Relaxed structures: Pm-3m SrTl(110) on P-3m1 CaZn2P2(10-11)

4 cells of SrTl(110) on 3 of CaZn2P2(10-11), with [001] along [2-1-1-3]; the film is strained by +4.3% and −4.5% in the plane and +0.7% along its normal. The learned potential PET-MAD placed the film on the substrate, for up to three pairs of terminations. DFT then relaxed up to 6 Å on each side of the interface, with the rest of the substrate held and the rest of the film rigid, and the same atoms of each slab alone.

The interface (24 Ca, 48 P, 20 Sr, 20 Tl and 48 Zn atoms), relaxed in r2SCAN+rVV10:
160
Lattice="2.0019 7.6242 0 -12.0112 0 0 0 0 50.4" pbc="T T F"
Zn -10.01 0.919 6.861
Zn -6.006 0.919 6.861
Zn -2.003 0.919 6.861
P -8.008 2.108 7.023
P -4.005 2.108 7.023
P -0.001 2.108 7.023
Ca -10.013 4.2 7.298
Ca -6.01 4.2 7.298
Ca -2.006 4.2 7.298
P -8.012 6.285 7.443
P -4.008 6.285 7.443
P -0.005 6.285 7.443
Zn -10.012 7.332 8.311
Zn -6.008 7.332 8.311
Zn -2.005 7.332 8.311
Zn -8.007 2.478 9.435
Zn -4.003 2.478 9.435
Zn 0.001 2.478 9.435
P -10.011 3.659 10.15
P -6.007 3.659 10.15
P -2.003 3.659 10.15
Ca -8.01 5.782 10.377
Ca -4.006 5.782 10.377
Ca -0.002 5.782 10.377
P -8.01 0.268 10.629
P -4.006 0.268 10.629
P -0.002 0.268 10.629
Zn -10.009 1.433 11.295
Zn -6.006 1.433 11.295
Zn -2.002 1.433 11.295
Zn -10.009 4.094 12.532
Zn -6.006 4.094 12.532
Zn -2.002 4.094 12.532
P -8.007 5.247 13.24
P -4.004 5.247 13.24
P 0 5.247 13.24
Ca -10.009 7.364 13.457
Ca -6.006 7.364 13.457
Ca -2.002 7.364 13.457
P -10.009 1.857 13.674
P -6.006 1.857 13.674
P -2.002 1.857 13.674
Zn -8.007 3.01 14.383
Zn -4.004 3.01 14.383
Zn 0 3.01 14.383
Zn -8.007 5.671 15.62
Zn -4.004 5.671 15.62
Zn 0 5.671 15.62
P -10.009 6.824 16.328
P -6.006 6.824 16.328
P -2.002 6.824 16.328
Ca -10.009 1.317 16.545
Ca -6.006 1.317 16.545
Ca -2.002 1.317 16.545
P -8.007 3.433 16.762
P -4.004 3.433 16.762
P 0 3.433 16.762
Zn -10.009 4.587 17.471
Zn -6.006 4.587 17.471
Zn -2.002 4.587 17.471
Zn -10.009 7.248 18.708
Zn -6.006 7.248 18.708
Zn -2.002 7.248 18.708
P -10.009 0.777 19.416
P -6.006 0.777 19.416
P -2.002 0.777 19.416
Ca -8.007 2.894 19.633
Ca -4.004 2.894 19.633
Ca 0 2.894 19.633
P -10.009 5.01 19.85
P -6.006 5.01 19.85
P -2.002 5.01 19.85
Zn -8.007 6.163 20.559
Zn -4.004 6.163 20.559
Zn 0 6.163 20.559
Zn -10.009 1.201 21.796
Zn -6.006 1.201 21.796
Zn -2.002 1.201 21.796
P -8.007 2.354 22.505
P -4.004 2.354 22.505
P 0 2.354 22.505
Ca -10.009 4.471 22.721
Ca -6.006 4.471 22.721
Ca -2.002 4.471 22.721
P -8.007 6.587 22.938
P -4.004 6.587 22.938
P 0 6.587 22.938
Zn -8.007 0.116 23.647
Zn -4.004 0.116 23.647
Zn 0 0.116 23.647
Zn -8.003 2.82 24.859
Zn -3.996 2.769 24.888
Zn -0.011 2.798 24.889
P -5.992 3.94 25.542
P -10.014 3.973 25.583
P -2.011 3.928 25.673
Ca -7.987 6.06 25.782
Ca -4.016 6.056 25.822
Ca -0.008 6.066 25.852
P -0.006 0.541 25.997
P -7.992 0.577 25.96
P -4.006 0.539 26.065
Zn -10.005 1.717 26.64
Zn -6.003 1.742 26.734
Zn -2 1.675 26.797
Zn -6.02 4.408 27.882
Zn -9.902 4.527 27.94
Zn -2.103 4.563 28.013
Ca -8.033 0.125 28.692
P -7.91 5.626 28.667
Ca -11.861 0.031 28.821
P -4.11 5.542 28.814
Zn -0.007 3.208 28.863
P 0.003 5.562 28.925
Ca -4.128 0.045 28.997
P -9.982 2.172 29.012
P -6.067 2.191 29.115
P -1.965 2.013 29.239
Zn -3.964 3.275 29.82
Zn -8.11 3.463 29.796
Sr -6.046 5.323 31.491
Tl -10.157 0.799 31.944
Sr -0.444 3.599 31.909
Sr 0.368 7.405 31.995
Sr -6.751 1.535 32.088
Tl -2.793 6.199 32.226
Tl -9.068 4.12 32.277
Tl -3.716 2.738 32.457
Tl -6.487 3.677 34.719
Tl -5.471 7.111 34.697
Tl -1.006 1.708 34.816
Sr -8.781 6.359 34.812
Tl -0.067 5.475 34.879
Sr -4.269 0.682 35.026
Sr -9.708 2.496 35.026
Sr -3.241 4.486 35.114
Tl -10.2 0.646 37.819
Sr -6.947 1.599 37.819
Tl -3.694 2.552 37.819
Sr -0.441 3.505 37.819
Tl -9.199 4.458 37.819
Sr -5.946 5.411 37.819
Tl -2.693 6.364 37.819
Sr 0.56 7.317 37.819
Sr -4.195 0.643 40.644
Sr -9.7 2.549 40.644
Sr -3.194 4.455 40.644
Sr -8.7 6.361 40.644
Tl -0.936 1.598 40.772
Tl -6.441 3.504 40.772
Tl 0.065 5.41 40.772
Tl -5.44 7.317 40.772
Tl -10.193 0.638 43.47
Tl -3.687 2.544 43.47
Tl -9.192 4.45 43.47
Tl -2.686 6.356 43.47
Sr -6.944 1.59 43.609
Sr -0.438 3.496 43.609
Sr -5.943 5.402 43.609
Sr 0.563 7.308 43.609

The strained slab of Pm-3m SrTl(110) alone (20 Sr and 20 Tl atoms), relaxed in r2SCAN+rVV10:
40
Lattice="2.0019 7.6242 0 -12.0112 0 0 0 0 25.6" pbc="T T F"
Sr -6.861 1.556 7.018
Sr -6.061 5.469 7.018
Sr 0.542 7.329 7.009
Sr -0.457 3.516 7.059
Tl -10.197 0.857 7.172
Tl -3.717 2.803 7.165
Tl -9.21 4.226 7.162
Tl -2.728 6.187 7.178
Tl -6.451 3.468 9.814
Sr -4.193 0.663 9.931
Tl -0.934 1.599 9.851
Tl 0.045 5.425 9.85
Sr -8.707 6.357 9.922
Tl -5.447 7.353 9.859
Sr -9.699 2.551 10.08
Sr -3.211 4.471 10.079
Tl -10.212 0.652 12.841
Sr -6.959 1.605 12.841
Tl -3.706 2.558 12.841
Sr -0.452 3.511 12.841
Tl -9.211 4.464 12.841
Sr -5.958 5.417 12.841
Tl -2.705 6.37 12.841
Sr 0.548 7.323 12.841
Sr -4.207 0.649 15.666
Sr -9.712 2.555 15.666
Sr -3.206 4.461 15.666
Sr -8.711 6.367 15.666
Tl -0.948 1.605 15.794
Tl -6.453 3.511 15.794
Tl 0.053 5.417 15.794
Tl -5.452 7.323 15.794
Tl -10.205 0.644 18.493
Tl -3.699 2.55 18.493
Tl -9.204 4.456 18.493
Tl -2.698 6.363 18.493
Sr -6.955 1.596 18.631
Sr -0.449 3.502 18.631
Sr -5.954 5.409 18.631
Sr 0.552 7.315 18.631
